Relaxed structures from a DFT study of N in place of O at the 180° domain wall on (100) in polar orthorhombic (Pca21) Hf0.5Zr0.5O2

They can include metastable forms and reference structures, such as a clean host or a free molecule. Learned potentials proposed many of the starting structures, and made any amorphous part.

The defect with the wall at one place (Hf32NO127Zr32, charge -1), relaxed in r2SCAN+rVV10:
192
Lattice="5.0629 5.039 0 -5.0629 5.039 0 0.1845 -0.3159 42.0486" pbc="T T T"
O -1.252 3.902 0.127
O 3.811 3.902 0.127
O -3.833 6.13 0.492
O 1.23 6.13 0.492
Hf -0.179 2.438 1.145
Hf -0.179 7.476 1.145
Zr -2.666 4.778 1.464
Zr 2.397 4.778 1.464
O -1 5.875 2.125
O 4.062 5.875 2.125
O 1.118 3.392 2.487
O 1.118 8.431 2.487
O -1.409 3.43 2.737
O -1.41 8.47 2.737
O -3.471 5.776 3.214
O 1.592 5.776 3.214
Hf -0.161 4.765 3.778
Hf -0.161 9.804 3.778
Zr 2.389 2.39 4.094
Zr 2.389 7.429 4.094
O -0.88 1.382 4.692
O -0.88 6.421 4.692
O 1.12 3.763 5.129
O 1.12 8.802 5.129
O -1.395 3.76 5.352
O 3.668 3.76 5.353
O -3.4 6.442 5.864
O 1.662 6.442 5.864
Hf -0.144 2.396 6.409
Hf -0.144 7.435 6.409
Zr -2.667 4.749 6.731
Zr 2.396 4.749 6.73
O -0.842 5.746 7.293
O 4.221 5.745 7.293
O 1.137 3.362 7.767
O 1.137 8.401 7.767
O -1.382 3.368 7.975
O -1.382 8.407 7.975
O -3.385 5.714 8.494
O 1.678 5.714 8.494
Hf -0.126 4.713 9.039
Hf -0.126 9.752 9.039
Zr 2.407 2.369 9.363
Zr 2.407 7.408 9.363
O -0.84 1.35 9.918
O -0.84 6.389 9.918
O 1.143 3.733 10.396
O 1.142 8.771 10.395
O -1.37 3.717 10.613
O 3.694 3.717 10.613
O -3.386 6.403 11.096
O 1.677 6.403 11.096
Hf -0.118 2.345 11.672
Hf -0.118 7.383 11.672
Zr -2.652 4.723 11.997
Zr 2.411 4.723 11.997
O -0.874 5.728 12.566
O 4.189 5.728 12.566
O 1.161 3.334 13.012
O 1.16 8.374 13.012
O -1.354 3.327 13.256
O -1.354 8.366 13.256
O -3.492 5.758 13.661
O 1.57 5.757 13.661
Hf -0.073 4.651 14.306
Hf -0.072 9.692 14.307
Zr 2.425 2.316 14.627
Zr 2.424 7.355 14.627
O -1.231 5.987 15.259
O 3.829 5.986 15.259
O -3.732 3.779 15.638
O 1.331 3.779 15.639
O -1.162 3.524 15.887
O -1.162 8.564 15.888
O 1.394 1.308 16.245
O 1.393 6.348 16.246
Zr -2.255 4.984 16.945
Zr 2.807 4.983 16.945
Hf 0.248 2.643 17.26
Hf 0.247 7.681 17.261
O -1.407 1.55 17.844
O -1.41 6.59 17.846
O -3.538 3.979 18.267
O 1.526 3.978 18.27
O -0.987 3.963 18.513
O 4.075 3.962 18.515
O 1.044 1.569 18.939
O 1.044 6.607 18.939
Zr -2.241 2.584 19.573
Zr 2.821 2.586 19.578
Hf -4.779 4.964 19.893
Hf 0.288 4.959 19.895
O -1.51 5.938 20.414
O 3.547 5.934 20.409
O -3.526 3.584 20.903
O 1.537 3.582 20.913
O -0.972 3.576 21.13
O -0.973 8.622 21.134
O 1.007 0.926 21.593
O 1.009 5.962 21.593
Zr -2.242 4.929 22.203
Zr 2.822 4.939 22.213
Hf 0.277 2.576 22.54
Hf 0.283 7.623 22.524
O -1.516 1.59 23.011
O -1.531 6.638 23.013
O -3.528 3.94 23.529
O 1.54 3.939 23.558
O 4.087 3.932 23.767
O -0.978 3.958 23.759
O 1.008 1.553 24.242
O 0.985 6.585 24.224
Zr 2.818 2.558 24.822
Zr -2.27 2.602 24.866
Hf 0.299 4.92 25.148
Hf -4.762 4.891 25.175
O -1.509 5.907 25.651
O 3.511 5.902 25.67
N -3.516 3.551 26.22
O 1.556 3.556 26.193
O -0.922 3.546 26.384
O -1.005 8.588 26.395
O 0.99 0.927 26.887
O 0.964 5.888 26.911
Zr -2.259 4.869 27.399
Zr 2.822 4.932 27.425
Hf 0.322 7.642 27.733
Hf 0.311 2.585 27.77
O -1.522 1.597 28.292
O -1.561 6.638 28.281
O 1.567 3.93 28.841
O -3.496 3.947 28.888
O -0.954 3.936 29.023
O 4.114 3.952 29.01
O 0.979 1.569 29.548
O 1.007 6.596 29.525
Zr -2.216 2.546 30.049
Zr 2.856 2.529 30.017
Hf -4.74 4.888 30.388
Hf 0.324 4.894 30.377
O -1.51 5.866 30.927
O 3.546 5.869 30.925
O -3.484 3.514 31.483
O 1.578 3.521 31.463
O -0.936 3.51 31.648
O -0.934 8.547 31.642
O 1.02 0.838 32.164
O 1.015 5.88 32.158
Zr -2.202 4.883 32.674
Zr 2.857 4.879 32.666
Hf 0.337 2.541 33.002
Hf 0.335 7.58 33.007
O -1.487 1.543 33.551
O -1.487 6.583 33.554
O -3.468 3.888 34.095
O 1.594 3.887 34.089
O -0.926 3.894 34.279
O 4.136 3.894 34.279
O 1.038 1.517 34.776
O 1.039 6.554 34.774
Zr -2.186 2.503 35.303
Zr 2.875 2.504 35.305
Hf -4.707 4.853 35.632
Hf 0.356 4.852 35.632
O -1.459 5.846 36.19
O 3.604 5.846 36.191
O -3.455 3.489 36.708
O 1.607 3.49 36.707
O -0.908 3.484 36.921
O -0.908 8.523 36.922
O 1.085 0.824 37.371
O 1.084 5.862 37.371
Zr -2.177 4.861 37.941
Zr 2.886 4.862 37.941
Hf 0.373 2.489 38.261
Hf 0.374 7.528 38.261
O -1.381 1.475 38.845
O -1.381 6.514 38.845
O -3.441 3.821 39.32
O 1.622 3.821 39.319
O -0.906 3.862 39.565
O 4.157 3.862 39.566
O 1.209 1.381 39.938
O 1.209 6.42 39.938
Zr -2.183 2.472 40.572
Zr 2.879 2.472 40.572
Hf -4.672 4.812 40.893
Hf 0.391 4.812 40.893
O -1.021 1.118 41.569
O -1.021 6.157 41.569
O 1.462 3.35 41.927
O 1.462 8.388 41.927

The defect with the wall at one place (Hf32NO127Zr32, charge -1), relaxed in r2SCAN+rVV10:
192
Lattice="5.0629 5.039 0 -5.0629 5.039 0 0.1845 -0.3159 42.0486" pbc="T T T"
O -1.286 3.885 0.122
O 3.777 3.885 0.122
O -3.862 6.134 0.459
O 1.201 6.134 0.459
Hf -0.19 2.455 1.157
Hf -0.19 7.495 1.157
Zr -2.684 4.81 1.464
Zr 2.379 4.81 1.464
O -1.022 5.903 2.109
O 4.04 5.903 2.109
O 1.096 3.441 2.476
O 1.096 8.48 2.476
O -1.426 3.474 2.731
O -1.426 8.513 2.731
O -3.491 5.839 3.188
O 1.572 5.839 3.188
Hf -0.187 4.831 3.783
Hf 4.877 4.831 3.784
Zr 2.364 2.455 4.102
Zr 2.364 7.494 4.102
O -0.892 1.465 4.674
O -0.892 6.504 4.675
O 1.102 3.852 5.12
O 1.103 8.891 5.119
O -1.419 3.847 5.34
O 3.644 3.847 5.34
O -3.421 6.536 5.852
O 1.642 6.535 5.852
Hf -0.161 2.507 6.413
Hf -0.161 7.546 6.413
Zr -2.68 4.853 6.742
Zr 2.381 4.85 6.74
O -0.853 5.854 7.273
O 4.207 5.855 7.271
O 1.116 3.481 7.764
O 1.117 8.521 7.761
O -1.398 3.491 7.961
O -1.399 8.529 7.96
O -3.385 5.845 8.488
O 1.678 5.842 8.489
Hf -0.145 4.858 9.045
Hf 4.916 4.86 9.04
Zr 2.389 2.513 9.377
Zr 2.393 7.545 9.373
O -0.826 1.524 9.888
O -0.831 6.56 9.891
O -3.931 3.9 10.386
O 1.131 3.904 10.397
O -1.389 3.888 10.585
O 3.674 3.892 10.585
O 1.689 1.55 11.118
O 1.692 6.587 11.118
Hf -0.13 2.541 11.677
Hf -0.128 7.588 11.667
Zr -2.652 4.891 11.999
Zr 2.419 4.902 12.021
O -0.823 0.853 12.511
O -0.812 5.888 12.514
O 1.146 3.514 13.028
O 1.149 8.56 12.999
O -1.37 3.534 13.219
O -1.367 8.549 13.22
O -3.349 5.889 13.735
O 1.695 5.879 13.756
Hf -0.108 4.893 14.288
Hf 4.976 4.855 14.329
Zr 2.417 2.533 14.623
Zr 2.41 7.614 14.652
O -0.778 1.533 15.174
O -0.822 6.569 15.157
N -3.892 3.918 15.689
O 1.153 3.915 15.658
O 3.664 3.91 15.849
O -1.319 3.907 15.855
O 1.75 1.601 16.419
O 1.722 6.562 16.406
Hf -0.093 2.536 16.898
Hf -0.079 7.629 16.876
Zr -2.658 4.862 17.2
Zr 2.422 4.885 17.238
O -0.796 0.854 17.803
O -0.76 5.894 17.791
O 1.153 3.527 18.304
O 1.152 8.54 18.352
O -1.363 3.517 18.476
O 3.705 3.531 18.49
O -3.343 5.877 19.032
O 1.747 5.866 19.059
Hf -0.11 4.92 19.495
Hf 4.958 4.904 19.524
Zr 2.426 2.551 19.845
Zr 2.426 7.599 19.856
O -0.79 1.559 20.439
O -0.795 6.6 20.44
O -3.902 3.949 20.944
O 1.161 3.938 20.924
O -1.358 3.942 21.113
O 3.707 3.94 21.119
O 1.724 1.6 21.662
O 1.718 6.642 21.669
Hf -0.096 2.59 22.143
Hf -0.099 7.627 22.152
Zr -2.634 4.927 22.475
Zr 2.427 4.928 22.469
O -0.812 0.918 23.072
O -0.812 5.956 23.075
O 1.16 3.575 23.549
O 1.159 8.612 23.556
O -1.35 3.581 23.758
O 3.711 3.582 23.759
O -3.359 5.934 24.261
O 1.705 5.931 24.263
Hf -0.098 4.962 24.783
Hf 4.964 4.963 24.781
Zr -2.637 2.585 25.105
Zr 2.426 2.586 25.105
O -0.855 1.572 25.73
O -0.855 6.611 25.729
O -3.89 3.967 26.164
O 1.173 3.965 26.163
O -1.34 3.979 26.402
O 3.722 3.979 26.402
O 1.594 1.553 26.826
O 1.593 6.592 26.826
Hf -0.062 2.645 27.417
Hf -0.062 7.685 27.416
Zr -2.624 4.984 27.733
Zr 2.439 4.985 27.733
O -1.211 1.312 28.424
O -1.211 6.351 28.424
O 1.345 3.526 28.785
O 1.345 8.565 28.786
O -1.148 3.781 29.034
O 3.915 3.781 29.034
O -3.647 5.989 29.409
O 1.416 5.989 29.409
Zr -2.243 2.319 30.05
Zr -2.243 7.358 30.05
Hf 0.256 4.656 30.37
Hf 0.256 9.695 30.37
O -1.387 5.763 31.01
O 3.677 5.763 31.011
O 1.536 3.33 31.414
O 1.536 8.369 31.414
O -0.979 3.341 31.663
O -0.979 8.38 31.663
O 1.06 0.695 32.099
O 1.06 5.734 32.099
Zr -2.23 4.728 32.681
Zr 2.833 4.728 32.681
Hf 0.3 2.346 33.002
Hf 0.3 7.385 33.002
O -1.488 6.402 33.579
O 3.575 6.402 33.579
O -3.514 3.721 34.053
O 1.548 3.721 34.053
O -0.964 3.732 34.284
O 4.099 3.732 34.284
O 1.033 1.348 34.741
O 1.033 6.387 34.741
Zr -2.228 2.375 35.318
Zr -2.228 7.413 35.317
Hf -4.755 4.72 35.634
Hf 0.308 4.719 35.634
O -1.478 5.734 36.191
O 3.585 5.734 36.191
O -3.5 3.382 36.687
O 1.563 3.382 36.687
O -0.957 3.379 36.923
O -0.957 8.418 36.923
O 1.051 0.731 37.349
O 1.051 5.771 37.349
Zr -2.217 4.772 37.953
Zr 2.846 4.772 37.953
Hf 0.331 2.392 38.266
Hf 0.331 7.431 38.266
O -1.421 1.386 38.846
O -1.421 6.425 38.846
O -3.493 3.75 39.301
O 1.57 3.75 39.301
O -0.951 3.783 39.563
O 4.112 3.783 39.563
O 1.175 1.315 39.917
O 1.175 6.354 39.917
Zr -2.236 2.418 40.589
Zr 2.827 2.418 40.589
Hf -4.727 4.773 40.894
Hf 0.336 4.773 40.894
O -1.05 1.097 41.569
O -1.05 6.136 41.569
O 1.432 3.343 41.915
O 1.432 8.382 41.914

The defect with the wall at one place (Hf32NO127Zr32, charge -1), relaxed in r2SCAN+rVV10:
192
Lattice="5.0629 5.039 0 -5.0629 5.039 0 0.1845 -0.3159 42.0486" pbc="T T T"
O -1.253 3.9 0.123
O 3.81 3.9 0.123
O -3.835 6.13 0.484
O 1.228 6.13 0.484
Hf -0.182 2.436 1.15
Hf -0.182 7.475 1.15
Zr -2.67 4.777 1.47
Zr 2.393 4.777 1.47
O -1.003 5.872 2.115
O 4.06 5.872 2.115
O 1.115 3.389 2.483
O 1.115 8.428 2.483
O -1.413 3.429 2.733
O -1.413 8.468 2.733
O -3.476 5.775 3.206
O 1.587 5.775 3.206
Hf -0.165 4.762 3.784
Hf -0.165 9.801 3.784
Zr 2.384 2.388 4.101
Zr 2.384 7.427 4.101
O -0.883 1.382 4.684
O -0.883 6.421 4.684
O 1.115 3.763 5.125
O 1.115 8.802 5.125
O -1.4 3.757 5.348
O 3.663 3.757 5.348
O -3.405 6.44 5.856
O 1.658 6.439 5.856
Hf -0.149 2.395 6.415
Hf -0.149 7.434 6.414
Zr -2.672 4.748 6.738
Zr 2.391 4.748 6.738
O -0.846 5.742 7.285
O 4.217 5.742 7.285
O 1.133 3.358 7.764
O 1.133 8.397 7.764
O -1.387 3.368 7.971
O -1.387 8.407 7.971
O -3.389 5.713 8.488
O 1.674 5.713 8.488
Hf -0.131 4.71 9.046
Hf -0.131 9.75 9.045
Zr 2.403 2.367 9.37
Zr 2.403 7.405 9.371
O -0.843 1.35 9.911
O -0.844 6.388 9.912
O 1.138 3.733 10.394
O 1.139 8.772 10.392
O -1.374 3.715 10.61
O 3.689 3.714 10.61
O -3.391 6.401 11.09
O 1.672 6.4 11.09
Hf -0.123 2.344 11.679
Hf -0.122 7.381 11.679
Zr -2.656 4.724 12.006
Zr 2.406 4.721 12.005
O -0.878 5.725 12.56
O 4.184 5.725 12.558
O 1.156 3.331 13.012
O 1.156 8.371 13.007
O -1.358 3.327 13.255
O -1.359 8.364 13.256
O -3.499 5.759 13.655
O 1.562 5.757 13.653
Hf -0.076 4.647 14.317
Hf -0.076 9.688 14.313
Zr 2.417 2.316 14.639
Zr 2.421 7.35 14.631
O 3.82 5.98 15.25
O -1.24 5.984 15.256
O -3.738 3.774 15.629
O 1.323 3.776 15.64
O -1.169 3.518 15.89
O -1.168 8.563 15.892
O 1.382 1.304 16.241
O 1.388 6.343 16.239
Zr -2.264 4.977 16.949
Zr 2.805 4.988 16.962
Hf 0.237 2.628 17.278
Hf 0.238 7.673 17.261
O -1.399 1.533 17.842
O -1.423 6.587 17.843
O -3.552 3.972 18.245
O 1.521 3.969 18.276
O 4.069 3.948 18.53
O -0.997 3.974 18.519
O 1.054 1.559 18.949
O 1.036 6.588 18.925
Zr -2.284 2.626 19.612
Zr 2.808 2.581 19.572
Hf -4.779 4.938 19.915
Hf 0.283 4.966 19.888
O -1.495 5.956 20.428
O 3.523 5.953 20.446
O 1.539 3.602 20.922
N -3.534 3.596 20.951
O -0.937 3.586 21.137
O -1.022 8.627 21.15
O 0.995 0.979 21.618
O 0.965 5.937 21.644
Zr -2.272 4.905 22.147
Zr 2.808 4.968 22.175
Hf 0.293 2.621 22.514
Hf 0.305 7.679 22.476
O -1.529 1.629 23.048
O -1.568 6.669 23.036
O -3.515 3.981 23.63
O 1.548 3.963 23.584
O -0.972 3.972 23.773
O 4.096 3.987 23.759
O 0.967 1.6 24.293
O 0.993 6.628 24.269
Zr -2.233 2.581 24.796
Zr 2.84 2.563 24.765
Hf -4.759 4.924 25.134
Hf 0.305 4.93 25.124
O -1.528 5.9 25.676
O 3.528 5.903 25.674
O -3.503 3.55 26.23
O 1.559 3.557 26.21
O -0.955 3.543 26.393
O -0.952 8.58 26.387
O 0.998 0.873 26.915
O 0.993 5.915 26.908
Zr -2.22 4.917 27.42
Zr 2.839 4.913 27.412
Hf 0.316 2.578 27.75
Hf 0.314 7.617 27.755
O -1.514 1.584 28.293
O -1.514 6.624 28.296
O -3.488 3.924 28.847
O 1.574 3.923 28.841
O -0.944 3.933 29.017
O 4.118 3.934 29.017
O 1.005 1.557 29.534
O 1.006 6.594 29.532
Zr -2.207 2.539 30.045
Zr 2.855 2.54 30.047
Hf -4.733 4.888 30.382
Hf 0.33 4.888 30.382
O -1.504 5.865 30.919
O 3.558 5.864 30.92
O -3.48 3.516 31.465
O 1.583 3.517 31.464
O -0.931 3.508 31.643
O -0.931 8.547 31.643
O 1.025 0.839 32.153
O 1.025 5.878 32.153
Zr -2.199 4.879 32.676
Zr 2.864 4.88 32.677
Hf 0.339 2.536 33.009
Hf 0.339 7.575 33.009
O -1.482 1.542 33.546
O -1.482 6.58 33.546
O -3.466 3.885 34.085
O 1.597 3.885 34.085
O -0.924 3.89 34.276
O 4.139 3.89 34.276
O 1.043 1.512 34.767
O 1.043 6.551 34.767
Zr -2.185 2.502 35.311
Zr 2.878 2.502 35.31
Hf -4.707 4.852 35.636
Hf 0.356 4.852 35.636
O -1.457 5.844 36.183
O 3.606 5.844 36.183
O -3.455 3.487 36.702
O 1.608 3.487 36.701
O -0.907 3.485 36.918
O -0.907 8.524 36.917
O 1.086 0.824 37.363
O 1.086 5.863 37.363
Zr -2.177 4.859 37.947
Zr 2.885 4.859 37.947
Hf 0.372 2.485 38.266
Hf 0.372 7.524 38.266
O -1.383 1.474 38.836
O -1.383 6.513 38.836
O -3.442 3.82 39.314
O 1.621 3.82 39.314
O -0.907 3.859 39.561
O 4.156 3.859 39.561
O 1.209 1.377 39.929
O 1.209 6.416 39.929
Zr -2.186 2.471 40.578
Zr 2.877 2.471 40.578
Hf -4.674 4.812 40.898
Hf 0.389 4.812 40.898
O -1.022 1.118 41.56
O -1.022 6.157 41.56
O 1.461 3.348 41.922
O 1.461 8.387 41.922

The defect with the wall at one place (Hf32NO127Zr32, charge -1), relaxed in r2SCAN+rVV10:
192
Lattice="5.0629 5.039 0 -5.0629 5.039 0 0.1845 -0.3159 42.0486" pbc="T T T"
O -1.262 3.892 0.125
O 3.801 3.892 0.125
O -3.841 6.137 0.471
O 1.222 6.137 0.471
Hf -0.17 2.458 1.154
Hf -0.17 7.497 1.154
Zr -2.663 4.81 1.463
Zr 2.4 4.81 1.463
O -1.003 5.907 2.116
O 4.06 5.907 2.116
O 1.115 3.442 2.481
O 1.115 8.481 2.481
O -1.407 3.474 2.736
O -1.407 8.513 2.736
O -3.471 5.837 3.198
O 1.592 5.837 3.198
Hf -0.168 4.832 3.782
Hf 4.895 4.832 3.782
Zr 2.381 2.456 4.1
Zr 2.381 7.495 4.1
O -0.877 1.463 4.682
O -0.877 6.502 4.682
O 1.118 3.849 5.125
O 1.118 8.888 5.125
O -1.403 3.846 5.346
O 3.66 3.846 5.346
O -3.407 6.534 5.859
O 1.656 6.534 5.859
Hf -0.147 2.504 6.412
Hf -0.147 7.543 6.412
Zr -2.669 4.848 6.737
Zr 2.394 4.848 6.737
O -0.845 5.855 7.28
O 4.218 5.854 7.28
O 1.128 3.48 7.768
O 1.128 8.519 7.768
O -1.387 3.488 7.967
O -1.387 8.527 7.967
O -3.378 5.839 8.493
O 1.685 5.839 8.493
Hf -0.137 4.857 9.04
Hf 4.926 4.857 9.04
Zr 2.4 2.504 9.372
Zr 2.399 7.543 9.372
O -0.827 1.514 9.9
O -0.828 6.552 9.901
O -3.924 3.896 10.396
O 1.138 3.896 10.396
O -1.38 3.884 10.592
O 3.683 3.884 10.592
O -3.375 6.582 11.117
O 1.688 6.581 11.116
Hf -0.124 2.542 11.673
Hf -0.123 7.58 11.674
Zr -2.653 4.884 12.001
Zr 2.408 4.882 12.001
O -0.833 0.858 12.529
O -0.831 5.898 12.532
O 1.144 3.514 13.022
O 1.145 8.554 13.019
O -1.368 3.535 13.233
O 3.694 3.534 13.234
O -3.383 5.887 13.716
O 1.68 5.886 13.716
Hf -0.116 4.903 14.31
Hf 4.946 4.906 14.305
Zr 2.409 2.529 14.638
Zr 2.413 7.565 14.634
O -0.868 1.528 15.175
O -0.875 6.56 15.184
O -3.902 3.917 15.63
O 1.161 3.918 15.639
O -1.355 3.919 15.881
O 3.709 3.922 15.88
O 1.571 1.493 16.286
O 1.57 6.528 16.282
Hf -0.077 2.595 16.947
Hf -0.073 7.64 16.938
Zr -2.637 4.935 17.262
Zr 2.434 4.942 17.273
O -1.214 1.246 17.868
O -1.225 6.299 17.886
O 1.329 8.509 18.24
O 1.331 3.462 18.27
O -1.166 3.732 18.519
O 3.901 3.714 18.524
O -3.654 5.929 18.883
O 1.399 5.932 18.879
Zr -2.293 2.3 19.614
Zr -2.262 7.304 19.573
Hf 0.243 4.608 19.879
Hf 0.262 9.621 19.907
O -1.397 5.71 20.485
O 3.638 5.704 20.503
O 1.531 3.29 20.901
N 1.523 8.316 20.941
O -0.946 3.289 21.147
O -1.036 8.326 21.16
O 1.005 5.642 21.621
O -4.02 5.735 21.583
Zr -2.272 4.628 22.141
Zr 2.811 4.692 22.168
Hf 0.294 2.312 22.508
Hf 0.302 7.367 22.47
O -1.552 6.372 23.061
O 3.548 6.376 23.071
O -3.523 3.702 23.616
O 1.541 3.678 23.568
O -0.973 3.696 23.771
O -0.968 8.747 23.762
O 0.979 1.322 24.28
O 1.008 6.352 24.258
Zr -2.237 2.329 24.796
Zr -2.228 7.35 24.764
Hf 0.298 4.668 25.117
Hf 0.296 9.7 25.13
O -1.519 5.658 25.68
O 3.536 5.661 25.678
O 1.555 3.322 26.205
O 1.556 8.353 26.226
O -0.963 3.306 26.395
O -0.961 8.343 26.391
O -4.069 5.686 26.909
O 0.989 5.688 26.902
Zr -2.223 4.7 27.418
Zr 2.835 4.697 27.41
Hf 0.312 2.352 27.748
Hf 0.31 7.391 27.754
O -1.523 6.413 28.3
O 3.54 6.412 28.296
O -3.499 3.721 28.843
O 1.563 3.72 28.837
O -0.95 3.732 29.016
O -0.951 8.771 29.016
O 1.002 1.361 29.532
O 1.004 6.398 29.531
Zr -2.217 2.357 30.044
Zr -2.219 7.397 30.045
Hf -4.744 4.699 30.38
Hf 0.318 4.699 30.38
O -1.507 5.691 30.919
O 3.555 5.691 30.92
O 1.576 3.351 31.463
O 1.577 8.389 31.464
O -0.943 3.342 31.645
O -0.943 8.382 31.645
O 1.013 0.681 32.151
O 1.012 5.72 32.152
Zr -2.206 4.733 32.675
Zr 2.857 4.734 32.676
Hf 0.331 2.383 33.008
Hf 0.331 7.422 33.008
O -1.496 1.403 33.548
O -1.496 6.441 33.548
O -3.481 3.754 34.083
O 1.582 3.754 34.083
O -0.933 3.76 34.276
O 4.13 3.76 34.276
O 1.036 1.387 34.767
O 1.036 6.426 34.767
Zr -2.2 2.392 35.309
Zr -2.2 7.431 35.309
Hf -4.722 4.736 35.636
Hf 0.341 4.736 35.636
O -1.464 5.743 36.184
O 3.598 5.743 36.184
O -3.466 3.392 36.702
O 1.597 3.392 36.701
O -0.924 3.39 36.92
O -0.924 8.429 36.92
O 1.07 0.737 37.364
O 1.069 5.775 37.364
Zr -2.187 4.783 37.947
Zr 2.875 4.783 37.947
Hf 0.362 2.407 38.265
Hf 0.362 7.446 38.265
O -1.398 1.403 38.846
O -1.398 6.441 38.846
O -3.462 3.765 39.31
O 1.601 3.765 39.31
O -0.921 3.797 39.563
O 4.142 3.797 39.563
O 1.197 1.332 39.929
O 1.197 6.371 39.929
Zr -2.206 2.429 40.584
Zr 2.857 2.429 40.584
Hf -4.698 4.781 40.893
Hf 0.365 4.781 40.893
O -1.028 1.103 41.573
O -1.028 6.142 41.573
O 1.457 3.347 41.921
O 1.457 8.386 41.921

The defect with the wall at one place (Hf32NO127Zr32, charge -1), relaxed in r2SCAN+rVV10:
192
Lattice="5.0629 5.039 0 -5.0629 5.039 0 0.1845 -0.3159 42.0486" pbc="T T T"
O -1.265 3.898 0.123
O 3.798 3.898 0.123
O -3.846 6.129 0.484
O 1.217 6.129 0.484
Hf -0.192 2.437 1.15
Hf -0.192 7.476 1.15
Zr -2.68 4.778 1.469
Zr 2.383 4.778 1.469
O -1.013 5.873 2.115
O 4.05 5.873 2.115
O 1.103 3.393 2.484
O 1.103 8.432 2.484
O -1.424 3.431 2.732
O -1.424 8.47 2.732
O -3.485 5.779 3.208
O 1.578 5.779 3.208
Hf -0.178 4.769 3.782
Hf -0.178 9.808 3.782
Zr 2.372 2.395 4.1
Zr 2.372 7.434 4.1
O -0.891 1.393 4.682
O -0.891 6.432 4.683
O 1.103 3.772 5.127
O 1.102 8.811 5.128
O -1.413 3.769 5.345
O 3.649 3.769 5.345
O -3.413 6.452 5.862
O 1.65 6.452 5.861
Hf -0.162 2.407 6.412
Hf -0.162 7.446 6.412
Zr -2.684 4.756 6.737
Zr 2.379 4.756 6.737
O -0.851 5.749 7.28
O 4.213 5.749 7.279
O 1.117 3.371 7.769
O 1.118 8.41 7.769
O -1.402 3.377 7.963
O -1.402 8.416 7.963
O -3.389 5.722 8.498
O 1.674 5.721 8.498
Hf -0.146 4.728 9.039
Hf -0.146 9.767 9.039
Zr 2.391 2.383 9.371
Zr 2.391 7.422 9.372
O -0.835 1.383 9.896
O -0.836 6.422 9.896
O 1.125 3.756 10.4
O 1.125 8.795 10.4
O -1.389 3.746 10.588
O 3.673 3.745 10.588
O -3.372 6.438 11.122
O 1.69 6.437 11.121
Hf -0.137 2.379 11.669
Hf -0.137 7.418 11.669
Zr -2.663 4.731 12.003
Zr 2.399 4.729 12.002
O -0.823 5.719 12.522
O 4.238 5.72 12.521
O 1.138 3.337 13.024
O 1.139 8.376 13.023
O -1.379 3.352 13.217
O -1.38 8.39 13.216
O -3.374 5.694 13.74
O 1.69 5.692 13.741
Hf -0.121 4.694 14.306
Hf -0.123 9.735 14.301
Zr 2.407 2.356 14.632
Zr 2.41 7.392 14.63
O -0.83 1.34 15.155
O -0.834 6.377 15.156
O 1.146 3.725 15.647
O 1.146 8.763 15.642
O -1.368 3.7 15.862
O 3.696 3.703 15.859
O -3.384 6.39 16.339
O 1.676 6.389 16.337
Hf -0.116 2.327 16.943
Hf -0.115 7.375 16.933
Zr -2.65 4.712 17.263
Zr 2.423 4.724 17.27
O -0.874 5.719 17.811
O 4.178 5.722 17.807
O 1.168 8.362 18.246
O 1.166 3.326 18.262
O -1.351 3.324 18.512
O -1.346 8.343 18.513
O -3.513 5.762 18.896
O 1.564 5.753 18.912
Hf -0.057 4.643 19.559
Hf -0.04 9.635 19.603
Zr 2.426 2.296 19.872
Zr 2.422 7.363 19.909
O -1.259 5.934 20.507
O 3.837 5.936 20.553
N -3.728 3.742 20.941
O 1.336 3.754 20.888
O -1.113 3.477 21.14
O -1.212 8.488 21.157
O 1.415 1.315 21.522
O 1.353 6.246 21.528
Zr -2.287 4.901 22.141
Zr 2.804 4.948 22.164
Hf 0.249 2.611 22.495
Hf 0.27 7.675 22.47
O -1.419 1.528 23.12
O -1.423 6.551 23.121
O 1.535 3.927 23.541
O -3.517 3.94 23.608
O -0.977 3.929 23.779
O 4.089 3.947 23.77
O 1.026 1.536 24.24
O 1.055 6.57 24.235
Zr -2.23 2.541 24.794
Zr -2.223 7.561 24.756
Hf -4.761 4.903 25.128
Hf 0.298 4.916 25.111
O -1.507 5.886 25.703
O 3.559 5.889 25.7
O -3.509 3.531 26.216
O 1.552 3.54 26.185
O -0.96 3.521 26.397
O -0.959 8.553 26.39
O 1.012 0.862 26.897
O 1.005 5.9 26.894
Zr -2.223 4.891 27.42
Zr 2.835 4.887 27.408
Hf 0.309 2.552 27.743
Hf 0.308 7.59 27.75
O -1.511 1.553 28.3
O -1.51 6.594 28.305
O -3.497 3.897 28.841
O 1.565 3.894 28.832
O -0.951 3.908 29.02
O 4.11 3.909 29.018
O 1.004 1.529 29.527
O 1.006 6.565 29.527
Zr -2.213 2.514 30.043
Zr 2.848 2.516 30.044
Hf -4.741 4.866 30.379
Hf 0.322 4.865 30.379
O -1.508 5.845 30.923
O 3.555 5.844 30.923
O -3.488 3.497 31.462
O 1.574 3.498 31.46
O -0.939 3.487 31.644
O -0.94 8.526 31.644
O 1.02 0.822 32.151
O 1.018 5.86 32.151
Zr -2.206 4.861 32.674
Zr 2.857 4.862 32.675
Hf 0.331 2.517 33.008
Hf 0.331 7.556 33.008
O -1.489 1.523 33.547
O -1.489 6.562 33.548
O -3.475 3.868 34.084
O 1.588 3.868 34.083
O -0.932 3.873 34.277
O 4.131 3.873 34.276
O 1.036 1.496 34.767
O 1.036 6.535 34.767
Zr -2.194 2.488 35.309
Zr 2.869 2.488 35.309
Hf -4.716 4.837 35.635
Hf 0.347 4.837 35.634
O -1.465 5.831 36.184
O 3.598 5.831 36.184
O -3.464 3.475 36.702
O 1.599 3.475 36.701
O -0.917 3.473 36.918
O -0.917 8.511 36.918
O 1.076 0.812 37.364
O 1.076 5.851 37.364
Zr -2.186 4.849 37.947
Zr 2.876 4.849 37.946
Hf 0.363 2.475 38.264
Hf 0.363 7.514 38.264
O -1.393 1.466 38.838
O -1.393 6.504 38.838
O -3.453 3.813 39.314
O 1.61 3.813 39.314
O -0.918 3.852 39.562
O 4.145 3.851 39.562
O 1.199 1.371 39.931
O 1.199 6.41 39.931
Zr -2.197 2.466 40.577
Zr 2.865 2.466 40.577
Hf -4.686 4.807 40.897
Hf 0.377 4.807 40.897
O -1.032 1.115 41.562
O -1.032 6.154 41.561
O 1.45 3.346 41.923
O 1.45 8.385 41.923
